Relaxed structures from a DFT study of interstitial F in amorphous In-Ga oxide (In:Ga = 1:5)

They can include metastable forms and reference structures, such as a clean host or a free molecule. Learned potentials proposed many of the starting structures, and made any amorphous part.

A periodic cell (FGa60In12O108, charge -1), relaxed in r2SCAN:
181
Lattice="12.9709 0 0 0 12.9709 0 0 0 12.9709" pbc="T T T"
O 8.398 0.271 0.047
O 5.839 1.785 0.062
O 5.829 10.98 0.094
O 7.508 8.219 0.168
O 9.203 10.667 0.22
Ga 6.529 12.856 0.186
Ga 0.18 3.039 0.312
O 6.116 5.228 0.258
O 12.821 6.21 0.286
Ga 11.875 7.781 0.314
O 12.816 9.363 0.321
Ga 3.993 1.311 0.38
O 2.427 7.543 0.391
Ga 4.589 6.261 0.525
Ga 9.054 1.959 0.604
O 0.126 11.842 0.555
O 1.623 4.161 0.691
O 10.208 5.449 0.69
Ga 1.199 0.332 0.808
O 2.95 12.875 0.773
O 7.983 3.366 1.095
In 5.904 3.508 1.534
O 11.93 3.666 1.558
O 0.437 1.655 1.835
Ga 5.037 10.994 1.751
O 3.902 2.395 1.923
Ga 11.925 5.519 1.892
Ga 0.059 10.488 1.928
O 5.577 12.784 1.878
O 4.04 5.067 2.018
O 4.992 7.468 2.043
Ga 9.597 10.685 2.007
O 11.367 7.514 2.099
O 9.902 1.758 2.248
Ga 2.687 3.808 2.178
In 8.96 4.798 2.24
In 7.025 8.228 2.317
In 2.84 8.211 2.358
O 3.503 10.222 2.445
Ga 11.755 2.113 2.624
O 11.317 10.722 2.654
O 8.408 6.712 2.832
O 0.957 9.078 2.837
O 8.964 9.193 2.833
O 6.312 10.169 2.831
F 6.392 5.225 2.872
O 0.48 6.078 2.98
O 1.019 11.756 3.044
O 8.724 12.034 2.98
O 6.291 2.493 3.334
O 11.502 0.412 3.511
In 4.935 0.962 3.531
O 10.74 5.371 3.473
Ga 4.832 6.2 3.546
Ga 9.923 7.645 3.535
Ga 12.818 7.764 3.564
Ga 9.671 0.496 3.745
Ga 2.571 11.096 3.801
O 2.082 3.938 3.948
O 3.103 6.875 3.906
Ga 7.295 11.259 3.926
Ga 0.132 12.913 4.185
O 12.043 2.865 4.325
O 8.346 4.406 4.279
O 3.58 12.523 4.322
Ga 1.63 5.77 4.511
O 6.342 7.442 4.499
O 11.368 8.453 4.474
O 1.313 1.245 4.579
Ga 7.381 2.953 4.694
O 6.361 12.665 4.714
Ga 7.689 6.117 4.783
In 10.986 10.457 4.75
O 8.726 1.613 4.878
Ga 11.254 4.405 4.919
O 3.939 2.073 5.085
Ga 0.805 2.958 5.114
O 5.003 5.164 5.115
O 0.746 7.282 5.206
O 9.185 7.157 5.292
O 7.833 10.26 5.369
O 2.192 10.346 5.461
O 12.46 11.777 5.53
Ga 3.832 3.808 5.557
O 9.807 12.264 5.563
Ga 2.855 0.674 5.682
O 0.005 4.781 5.654
O 2.555 5.168 6.176
In 6.684 8.745 6.257
Ga 8.019 0.947 6.446
O 6.712 2.313 6.36
O 5.206 10.324 6.416
Ga 5.725 12.097 6.362
O 10.364 4.264 6.577
O 7.743 5.57 6.627
Ga 1.38 8.238 6.587
O 10.289 9.865 6.623
O 3.205 8.179 6.748
O 1.555 2.632 6.847
Ga 3.485 9.998 6.808
O 1.666 12.804 6.778
Ga 9.544 6.109 6.879
In 4.204 6.336 6.921
O 0.005 9.427 6.887
Ga 8.75 10.949 6.929
Ga 0.854 11.138 6.861
Ga 11.137 12.641 6.871
O 4.283 0.024 7.021
O 11.668 1.462 7.03
O 11.31 6.791 7.034
Ga 12.814 5.764 7.228
Ga 11.375 8.596 7.339
O 7.359 12.403 7.254
O 4.378 3.782 7.412
Ga 10.482 2.733 7.635
O 5.831 7.411 7.601
O 9.024 1.54 7.88
Ga 5.875 2.885 7.944
In 0.599 1.086 8.045
O 0.903 7.099 8.016
O 7.759 9.73 7.971
O 2.219 10.411 8.087
O 12.533 12.022 8.07
In 2.295 4.091 8.175
O 9.895 11.953 8.252
O 0.074 4.573 8.607
In 7.146 6.124 8.581
O 9.152 6.718 8.661
Ga 3.955 0.213 8.839
O 7.154 3.968 8.789
O 3.331 5.848 8.835
O 5.245 1.558 9.136
O 11.151 8.812 9.186
O 2.312 0.839 9.344
Ga 8.897 0.271 9.382
In 11.528 10.885 9.446
O 10.321 3.15 9.452
Ga 2.037 6.943 9.491
Ga 7.678 10.069 9.735
O 4.024 11.551 9.705
O 12.875 1.771 9.872
Ga 8.489 3.241 9.858
Ga 2.423 10.452 9.973
Ga 10.126 7.496 10.116
O 2.227 3.586 10.188
O 2.588 8.502 10.243
O 7.763 1.609 10.314
Ga 12.626 5.072 10.342
O 8.316 11.687 10.407
O 0.629 10.769 10.471
O 6.609 6.517 10.584
O 6.084 9.698 10.611
O 10.296 0.467 10.652
O 10.947 5.831 10.656
O 8.569 8.693 10.66
Ga 1.675 1.855 10.757
Ga 11.299 2.088 10.789
Ga 5.949 1.699 10.911
O 1.053 6.173 10.882
O 5.538 3.623 10.96
Ga 3.71 3.865 11.265
O 8.494 4.468 11.25
Ga 4.978 11.116 11.328
O 11.056 11.045 11.437
O 5.701 12.876 11.431
O 12.265 3.78 11.641
Ga 6.74 4.949 11.556
Ga 6.462 8.112 11.56
O 3.404 2.087 11.797
O 3.283 10.363 11.824
Ga 9.503 12.096 11.854
Ga 3.232 8.543 11.983
Ga 10.298 4.599 12.059
O 10.554 8.046 12.061
Ga 12.774 10.761 12.086
O 3.43 5.408 12.201
O 0.749 1.504 12.327
O 10.195 2.638 12.285
O 4.84 7.771 12.338
Ga 9.044 8.964 12.469
Ga 1.613 5.89 12.71

A periodic cell (FGa60In12O108, charge -1), relaxed in HSE06:
181
Lattice="12.9709 0 0 0 12.9709 0 0 0 12.9709" pbc="T T T"
O 8.39 0.276 0.043
O 5.833 1.787 0.062
O 5.818 11.004 0.095
O 6.099 5.191 0.246
O 7.503 8.232 0.163
O 9.227 10.669 0.22
Ga 6.518 12.87 0.186
Ga 0.18 3.038 0.311
O 12.823 6.217 0.297
Ga 11.857 7.771 0.322
O 12.772 9.365 0.333
Ga 3.987 1.332 0.38
O 2.436 7.547 0.39
Ga 4.591 6.248 0.528
Ga 9.066 1.956 0.607
O 0.155 11.825 0.558
O 1.616 4.164 0.697
O 10.207 5.432 0.691
Ga 1.196 0.335 0.789
O 2.948 12.9 0.771
O 8.002 3.352 1.137
In 5.924 3.49 1.534
O 11.934 3.654 1.555
O 0.427 1.639 1.824
Ga 5.046 11.001 1.758
O 3.912 2.421 1.915
Ga 11.924 5.505 1.894
Ga 0.051 10.485 1.937
O 5.574 12.79 1.884
O 4.019 5.095 2.018
O 5.003 7.47 2.041
Ga 9.6 10.683 2.012
O 11.356 7.494 2.103
O 9.928 1.713 2.23
Ga 2.691 3.823 2.175
In 8.963 4.809 2.247
In 2.847 8.22 2.348
In 7.027 8.225 2.315
O 3.517 10.223 2.461
Ga 11.764 2.107 2.63
O 11.314 10.736 2.669
O 8.403 6.713 2.826
O 0.958 9.064 2.812
O 8.962 9.183 2.81
O 6.325 10.167 2.819
F 6.37 5.219 2.861
O 0.464 6.07 2.993
O 8.727 12.019 2.993
O 1.009 11.737 3.069
O 6.275 2.488 3.342
O 11.507 0.425 3.55
In 4.932 0.96 3.536
O 10.736 5.33 3.46
Ga 4.823 6.202 3.538
Ga 9.923 7.654 3.523
Ga 12.821 7.76 3.557
Ga 9.677 0.483 3.74
Ga 2.574 11.1 3.805
O 2.085 3.945 3.946
O 3.097 6.889 3.889
Ga 7.294 11.249 3.931
Ga 0.137 12.911 4.199
O 12.065 2.872 4.323
O 8.317 4.407 4.272
O 3.57 12.536 4.315
O 11.375 8.472 4.446
Ga 1.633 5.777 4.507
O 6.363 7.449 4.512
O 1.313 1.244 4.594
Ga 7.381 2.941 4.686
O 6.339 12.643 4.707
Ga 7.703 6.124 4.788
In 11.014 10.461 4.766
O 8.712 1.589 4.864
Ga 11.27 4.404 4.918
O 3.933 2.079 5.088
Ga 0.819 2.964 5.113
O 4.982 5.187 5.117
O 0.752 7.291 5.198
O 9.229 7.12 5.267
O 7.818 10.25 5.375
O 2.198 10.359 5.467
O 12.467 11.781 5.547
Ga 3.834 3.816 5.557
O 9.818 12.245 5.573
Ga 2.857 0.673 5.683
O 0.006 4.792 5.659
O 2.553 5.169 6.173
In 6.659 8.754 6.266
Ga 8.021 0.95 6.448
O 6.724 2.319 6.363
O 5.197 10.324 6.431
Ga 5.727 12.092 6.363
O 10.376 4.26 6.572
O 7.765 5.595 6.633
Ga 1.376 8.237 6.584
O 10.289 9.849 6.616
O 3.199 8.181 6.738
Ga 3.478 9.995 6.81
O 1.669 12.813 6.789
O 1.539 2.645 6.856
Ga 9.561 6.113 6.878
In 4.192 6.341 6.921
O 0.011 9.431 6.893
Ga 8.756 10.941 6.921
Ga 0.861 11.144 6.875
Ga 11.139 12.636 6.883
O 4.285 0.015 7.023
O 11.667 1.453 7.046
O 11.318 6.8 7.051
Ga 12.815 5.767 7.231
O 7.364 12.402 7.233
O 4.377 3.786 7.406
Ga 11.384 8.603 7.353
Ga 10.485 2.731 7.632
O 5.832 7.391 7.59
O 9.035 1.53 7.872
Ga 5.873 2.891 7.941
In 0.599 1.092 8.046
O 0.903 7.105 8.012
O 7.751 9.74 7.971
O 2.225 10.41 8.094
O 12.536 12.017 8.081
In 2.296 4.094 8.168
O 9.902 11.944 8.256
O 0.081 4.594 8.617
In 7.16 6.133 8.576
O 9.159 6.726 8.663
Ga 3.946 0.214 8.836
O 7.15 3.977 8.784
O 3.313 5.853 8.819
O 5.237 1.56 9.124
O 11.154 8.823 9.194
O 2.308 0.845 9.343
Ga 8.908 0.27 9.379
O 10.31 3.147 9.444
Ga 2.024 6.939 9.491
In 11.541 10.886 9.455
Ga 7.68 10.073 9.735
O 4.011 11.561 9.718
O 12.871 1.772 9.868
Ga 8.482 3.242 9.853
Ga 2.423 10.442 9.982
Ga 10.125 7.503 10.12
O 2.241 3.581 10.169
O 2.586 8.491 10.245
O 7.755 1.61 10.287
Ga 12.619 5.075 10.349
O 8.321 11.69 10.402
O 0.632 10.749 10.487
O 6.626 6.517 10.579
O 6.092 9.703 10.62
O 10.284 0.481 10.658
Ga 1.672 1.864 10.75
O 10.94 5.831 10.663
O 8.574 8.704 10.659
Ga 11.295 2.095 10.782
Ga 5.948 1.696 10.892
O 5.531 3.616 10.949
O 1.051 6.168 10.886
Ga 3.707 3.865 11.262
O 8.481 4.453 11.254
Ga 4.978 11.122 11.328
O 11.066 11.076 11.43
O 5.696 12.886 11.43
Ga 6.729 4.943 11.543
O 12.261 3.777 11.637
Ga 6.463 8.11 11.558
O 3.39 2.102 11.802
O 3.297 10.343 11.816
Ga 9.496 12.103 11.851
Ga 3.244 8.527 11.975
Ga 10.287 4.596 12.058
O 10.54 8.041 12.067
Ga 12.767 10.753 12.095
O 3.422 5.4 12.205
O 0.747 1.511 12.319
O 10.19 2.643 12.279
O 4.844 7.746 12.327
Ga 9.037 8.973 12.468
Ga 1.612 5.892 12.716
